Relaxed structures: Pnma CaH2(100) on Fd-3m Ge(111)

4 cells of CaH2(100) on 7 of Ge(111), with [010] along [1-21]; the film is strained by +3.5% and −2.2% in the plane and −0.3% along its normal. The learned potential PET-MAD placed the film on the substrate, for up to three pairs of terminations. DFT then relaxed up to 6 Å on each side of the interface, with the rest of the substrate held and the rest of the film rigid, and the same atoms of each slab alone.

The interface (56 Ca, 98 Ge and 119 H atoms), relaxed in r2SCAN+rVV10:
273
Lattice="0 6.9296 0 -14.0028 -3.4648 0 0 0 57.6" pbc="T T F"
H -11.992 -2.309 7.092
H -13.992 1.156 7.092
H -9.992 1.156 7.092
H -5.991 1.156 7.092
H -1.99 1.156 7.092
H -7.991 4.621 7.092
H -3.99 4.621 7.092
Ge -11.994 -2.308 8.634
Ge -13.994 1.157 8.634
Ge -9.993 1.157 8.634
Ge -5.992 1.157 8.634
Ge -1.992 1.157 8.634
Ge -7.993 4.622 8.634
Ge -3.992 4.622 8.634
Ge -13.995 -1.153 9.413
Ge -9.994 -1.153 9.413
Ge -5.993 -1.153 9.413
Ge -11.994 2.312 9.413
Ge -7.994 2.312 9.413
Ge -3.993 2.312 9.413
Ge -1.992 5.776 9.413
Ge -13.995 -1.154 11.858
Ge -9.995 -1.154 11.858
Ge -5.994 -1.154 11.858
Ge -11.995 2.311 11.858
Ge -7.994 2.311 11.858
Ge -3.993 2.31 11.858
Ge -1.993 5.775 11.858
Ge -11.995 0 12.68
Ge -7.995 0.001 12.68
Ge -3.994 0 12.68
Ge -13.996 3.465 12.68
Ge -9.995 3.465 12.68
Ge -5.994 3.465 12.68
Ge -1.994 3.465 12.68
Ge -12.002 0 15.129
Ge -8.002 0 15.129
Ge -4.001 0 15.129
Ge 0 0 15.129
Ge -10.002 3.465 15.129
Ge -6.001 3.465 15.129
Ge -2 3.465 15.129
Ge -12.002 -2.31 15.946
Ge -10.002 1.155 15.946
Ge -6.001 1.155 15.946
Ge -2 1.155 15.946
Ge -8.002 4.62 15.946
Ge -4.001 4.62 15.946
Ge 0 4.62 15.946
Ge -12.002 -2.31 18.396
Ge -10.002 1.155 18.396
Ge -6.001 1.155 18.396
Ge -2 1.155 18.396
Ge -8.002 4.62 18.396
Ge -4.001 4.62 18.396
Ge 0 4.62 18.396
Ge -10.002 -1.155 19.212
Ge -6.001 -1.155 19.212
Ge -12.002 2.31 19.212
Ge -8.002 2.31 19.212
Ge -4.001 2.31 19.212
Ge 0 2.31 19.212
Ge -2 5.775 19.212
Ge -10.002 -1.155 21.662
Ge -6.001 -1.155 21.662
Ge -12.002 2.31 21.662
Ge -8.002 2.31 21.662
Ge -4.001 2.31 21.662
Ge 0 2.31 21.662
Ge -2 5.775 21.662
Ge -12.002 0 22.479
Ge -8.002 0 22.479
Ge -4.001 0 22.479
Ge 0 0 22.479
Ge -10.002 3.465 22.479
Ge -6.001 3.465 22.479
Ge -2 3.465 22.479
Ge -12.02 -0.023 24.924
Ge -8.014 0.023 24.92
Ge -4.002 0.006 24.939
Ge -0.015 0.001 24.949
Ge -10.014 3.48 24.911
Ge -5.969 3.453 24.926
Ge -2.014 3.488 24.925
Ge -10.04 1.177 25.72
Ge -7.982 4.625 25.656
Ge -12.009 -2.326 25.788
Ge -6.009 1.142 25.775
Ge -2.018 1.198 25.762
Ge -4.003 4.638 25.8
Ge -0.002 4.605 25.752
Ge -7.907 4.677 28.066
Ge -13.963 1.048 28.196
Ge -5.959 1.083 28.242
Ge -10.153 1.203 28.164
Ge -2.052 1.26 28.216
Ge -12.098 -2.408 28.252
Ge -4.069 4.59 28.272
Ge -9.993 -1.177 28.74
Ge -8.04 2.33 28.757
Ge -1.97 5.808 28.79
Ge -0.025 2.242 29.245
Ge -6.028 -1.198 29.262
Ge -12.11 2.252 29.291
Ge -4.092 2.323 29.255
H -9.591 -0.96 30.241
H -8.069 2.509 30.343
H -1.685 6.08 30.312
H -1.705 3.719 31.112
H -3.924 0.162 31.346
H -10.909 3.839 31.386
H -11.27 0.115 31.723
Ca -13.563 0.32 31.848
Ca -10.004 1.923 31.785
Ca -6.206 3.713 31.887
Ca -13.067 -3.132 32.008
Ca -6.033 0.22 32.025
Ca -2.768 1.984 31.963
Ca -2.814 5.358 32.066
Ca -9.878 -1.489 32.301
H -7.534 1.909 32.346
H -4.118 3.688 32.28
H -7.588 -1.481 32.439
H -0.543 1.885 32.546
H -0.554 5.647 32.462
H -11.793 2.129 33.228
H -4.814 1.769 33.258
H -4.898 5.587 33.311
H -11.809 -1.652 33.414
H -9.367 0.39 33.537
H -9.291 3.579 33.549
H -2.329 0.232 33.625
H -2.145 3.716 33.707
H -13.547 0.274 34.15
H -6.537 3.67 34.12
H -6.586 0.248 34.221
H -13.537 -3.224 34.254
Ca -7.896 1.96 34.717
Ca -7.748 -1.51 34.823
Ca -0.834 1.981 34.797
Ca -4.333 3.679 34.803
Ca -0.846 5.463 34.798
Ca -4.36 0.242 34.948
Ca -11.411 0.264 34.852
Ca -11.377 3.676 34.958
H -9.993 -1.478 35.323
H -3.049 5.427 35.445
H -10.051 1.954 35.484
H -3.033 1.973 35.457
H -12.825 -1.495 36.135
H -12.825 1.969 36.135
H -5.824 1.969 36.135
H -5.824 5.434 36.135
H -8.255 0.24 36.466
H -1.254 0.24 36.466
H -8.255 3.705 36.466
H -1.254 3.705 36.466
H -11.036 0.234 37.144
H -4.034 0.234 37.144
H -11.036 3.699 37.144
H -4.034 3.699 37.144
Ca -9.727 -1.492 37.715
Ca -9.727 1.973 37.715
Ca -2.725 1.973 37.715
Ca -2.725 5.438 37.715
Ca -13.226 -3.225 37.822
Ca -13.226 0.24 37.822
Ca -6.225 0.24 37.822
Ca -6.225 3.705 37.822
H -7.534 -1.497 38.393
H -7.534 1.967 38.393
H -0.533 1.967 38.393
H -0.533 5.432 38.393
H -11.756 -1.493 39.07
H -11.756 1.972 39.07
H -4.755 1.972 39.07
H -4.755 5.437 39.07
H -9.329 0.241 39.4
H -2.327 0.241 39.4
H -9.329 3.706 39.4
H -2.327 3.706 39.4
H -13.545 -3.216 40.078
H -13.545 0.249 40.078
H -6.544 0.249 40.078
H -6.544 3.714 40.078
Ca -7.853 -1.489 40.65
Ca -7.853 1.976 40.65
Ca -0.852 1.976 40.65
Ca -0.852 5.441 40.65
Ca -11.353 0.243 40.757
Ca -4.351 0.243 40.757
Ca -11.353 3.708 40.757
Ca -4.351 3.708 40.757
H -10.043 -1.484 41.329
H -10.043 1.981 41.329
H -3.042 1.981 41.329
H -3.042 5.446 41.329
H -12.825 -1.495 42.005
H -12.825 1.969 42.005
H -5.824 1.969 42.005
H -5.824 5.434 42.005
H -8.255 0.24 42.336
H -1.254 0.24 42.336
H -8.255 3.705 42.336
H -1.254 3.705 42.336
H -11.036 0.234 43.013
H -4.034 0.234 43.013
H -11.036 3.699 43.013
H -4.034 3.699 43.013
Ca -9.727 -1.492 43.585
Ca -9.727 1.973 43.585
Ca -2.725 1.973 43.585
Ca -2.725 5.438 43.585
Ca -13.226 -3.225 43.692
Ca -13.226 0.24 43.692
Ca -6.225 0.24 43.692
Ca -6.225 3.705 43.692
H -7.534 -1.497 44.263
H -7.534 1.967 44.263
H -0.533 1.967 44.263
H -0.533 5.432 44.263
H -11.756 -1.493 44.939
H -11.756 1.972 44.939
H -4.755 1.972 44.939
H -4.755 5.437 44.939
H -9.329 0.241 45.269
H -2.327 0.241 45.269
H -9.329 3.706 45.269
H -2.327 3.706 45.269
H -13.55 -3.227 45.927
H -13.55 0.238 45.927
H -6.549 0.238 45.927
H -6.549 3.703 45.927
Ca -7.843 -1.494 46.53
Ca -7.843 1.971 46.53
Ca -0.841 1.971 46.53
Ca -0.841 5.436 46.53
Ca -11.37 0.24 46.609
Ca -4.369 0.24 46.609
Ca -11.37 3.705 46.609
Ca -4.369 3.705 46.609
H -10.045 -1.493 47.139
H -10.045 1.971 47.139
H -3.044 1.971 47.139
H -3.044 5.436 47.139
H -12.813 -1.494 47.873
H -12.813 1.971 47.873
H -5.812 1.971 47.873
H -5.812 5.436 47.873
H -8.277 0.237 48.211
H -1.275 0.237 48.211
H -8.277 3.701 48.211
H -1.275 3.701 48.211
H -10.958 0.238 48.807
H -3.957 0.238 48.807
H -10.958 3.703 48.807
H -3.957 3.703 48.807
Ca -9.765 -1.495 49.37
Ca -9.765 1.97 49.37
Ca -2.764 1.97 49.37
Ca -2.764 5.434 49.37
Ca -13.13 -3.227 49.687
Ca -13.13 0.238 49.687
Ca -6.129 0.238 49.687
Ca -6.129 3.702 49.687
H -7.649 -1.498 50.3
H -7.649 1.967 50.3
H -0.647 1.967 50.3
H -0.647 5.432 50.3
H -11.796 -1.493 50.529
H -11.796 1.971 50.529
H -4.794 1.971 50.529
H -4.794 5.436 50.529

The strained slab of Pnma CaH2(100) alone (56 Ca and 112 H atoms), relaxed in r2SCAN+rVV10:
168
Lattice="0 6.9296 0 -14.0028 -3.4648 0 0 0 33.6" pbc="T T F"
H -8.296 0.246 6.986
H -1.296 0.248 6.987
H -8.296 3.711 6.986
H -1.295 3.712 6.986
H -11.148 0.246 7.214
H -4.147 0.247 7.214
H -11.148 3.711 7.214
H -4.147 3.712 7.211
Ca -9.629 -1.486 7.821
Ca -9.63 1.979 7.821
Ca -2.629 1.981 7.822
Ca -2.629 5.445 7.82
Ca -13.264 -3.217 8.144
Ca -13.263 0.247 8.144
Ca -6.263 0.247 8.144
Ca -6.26 3.712 8.144
H -7.456 -1.486 8.678
H -7.455 1.98 8.678
H -0.455 1.98 8.678
H -0.455 5.445 8.677
H -11.771 -1.485 9.285
H -11.769 1.979 9.285
H -4.768 1.981 9.285
H -4.769 5.443 9.285
H -9.287 0.247 9.617
H -2.287 0.247 9.617
H -9.288 3.712 9.617
H -2.287 3.713 9.616
H -13.528 -3.217 10.359
H -13.528 0.248 10.359
H -6.526 0.248 10.359
H -6.526 3.713 10.36
Ca -7.849 -1.484 10.901
Ca -7.849 1.981 10.901
Ca -0.847 1.981 10.902
Ca -0.848 5.446 10.901
Ca -11.325 0.248 10.983
Ca -4.324 0.248 10.983
Ca -11.325 3.712 10.983
Ca -4.324 3.713 10.984
H -10.031 -1.484 11.563
H -10.031 1.98 11.563
H -3.029 1.981 11.563
H -3.03 5.446 11.564
H -12.819 -1.485 12.234
H -12.819 1.98 12.234
H -5.817 1.98 12.234
H -5.817 5.445 12.234
H -8.249 0.251 12.565
H -1.248 0.251 12.565
H -8.249 3.716 12.565
H -1.248 3.716 12.565
H -11.029 0.245 13.242
H -4.028 0.245 13.242
H -11.029 3.71 13.242
H -4.028 3.71 13.242
Ca -9.72 -1.482 13.814
Ca -9.72 1.983 13.814
Ca -2.719 1.983 13.814
Ca -2.719 5.448 13.814
Ca -13.22 -3.214 13.921
Ca -13.22 0.25 13.921
Ca -6.218 0.25 13.921
Ca -6.218 3.715 13.921
H -7.528 -1.487 14.492
H -7.528 1.978 14.492
H -0.526 1.978 14.492
H -0.526 5.443 14.492
H -11.75 -1.482 15.168
H -11.75 1.982 15.168
H -4.748 1.982 15.168
H -4.748 5.447 15.168
H -9.322 0.252 15.498
H -2.321 0.252 15.498
H -9.322 3.716 15.498
H -2.321 3.716 15.498
H -13.539 -3.205 16.177
H -13.539 0.259 16.177
H -6.537 0.259 16.177
H -6.537 3.724 16.177
Ca -7.847 -1.479 16.748
Ca -7.847 1.986 16.748
Ca -0.845 1.986 16.748
Ca -0.845 5.451 16.748
Ca -11.346 0.253 16.856
Ca -4.345 0.253 16.856
Ca -11.346 3.718 16.856
Ca -4.345 3.718 16.856
H -10.037 -1.473 17.428
H -10.037 1.991 17.428
H -3.035 1.991 17.428
H -3.035 5.456 17.428
H -12.819 -1.485 18.104
H -12.819 1.98 18.104
H -5.817 1.98 18.104
H -5.817 5.445 18.104
H -8.249 0.251 18.434
H -1.248 0.251 18.434
H -8.249 3.716 18.434
H -1.248 3.716 18.434
H -11.029 0.245 19.112
H -4.028 0.245 19.112
H -11.029 3.71 19.112
H -4.028 3.71 19.112
Ca -9.72 -1.482 19.683
Ca -9.72 1.983 19.683
Ca -2.719 1.983 19.683
Ca -2.719 5.448 19.683
Ca -13.22 -3.214 19.79
Ca -13.22 0.25 19.79
Ca -6.218 0.25 19.79
Ca -6.218 3.715 19.79
H -7.528 -1.487 20.362
H -7.528 1.978 20.362
H -0.526 1.978 20.362
H -0.526 5.443 20.362
H -11.75 -1.482 21.038
H -11.75 1.982 21.038
H -4.748 1.982 21.038
H -4.748 5.447 21.038
H -9.322 0.252 21.368
H -2.321 0.252 21.368
H -9.322 3.716 21.368
H -2.321 3.716 21.368
H -13.544 -3.216 22.026
H -13.544 0.249 22.026
H -6.542 0.249 22.026
H -6.542 3.713 22.026
Ca -7.836 -1.483 22.629
Ca -7.836 1.982 22.629
Ca -0.835 1.982 22.629
Ca -0.835 5.446 22.629
Ca -11.364 0.25 22.707
Ca -4.362 0.25 22.707
Ca -11.364 3.715 22.707
Ca -4.362 3.715 22.707
H -10.039 -1.483 23.237
H -10.039 1.982 23.237
H -3.037 1.982 23.237
H -3.037 5.447 23.237
H -12.807 -1.483 23.972
H -12.807 1.982 23.972
H -5.805 1.982 23.972
H -5.805 5.446 23.972
H -8.27 0.247 24.31
H -1.269 0.247 24.31
H -8.27 3.712 24.31
H -1.269 3.712 24.31
H -10.952 0.248 24.906
H -3.95 0.248 24.906
H -10.952 3.713 24.906
H -3.95 3.713 24.906
Ca -9.759 -1.485 25.469
Ca -9.759 1.98 25.469
Ca -2.758 1.98 25.469
Ca -2.758 5.445 25.469
Ca -13.124 -3.217 25.785
Ca -13.124 0.248 25.785
Ca -6.122 0.248 25.785
Ca -6.122 3.713 25.785
H -7.642 -1.487 26.399
H -7.642 1.978 26.399
H -0.641 1.978 26.399
H -0.641 5.442 26.399
H -11.789 -1.483 26.627
H -11.789 1.982 26.627
H -4.788 1.982 26.627
H -4.788 5.447 26.627
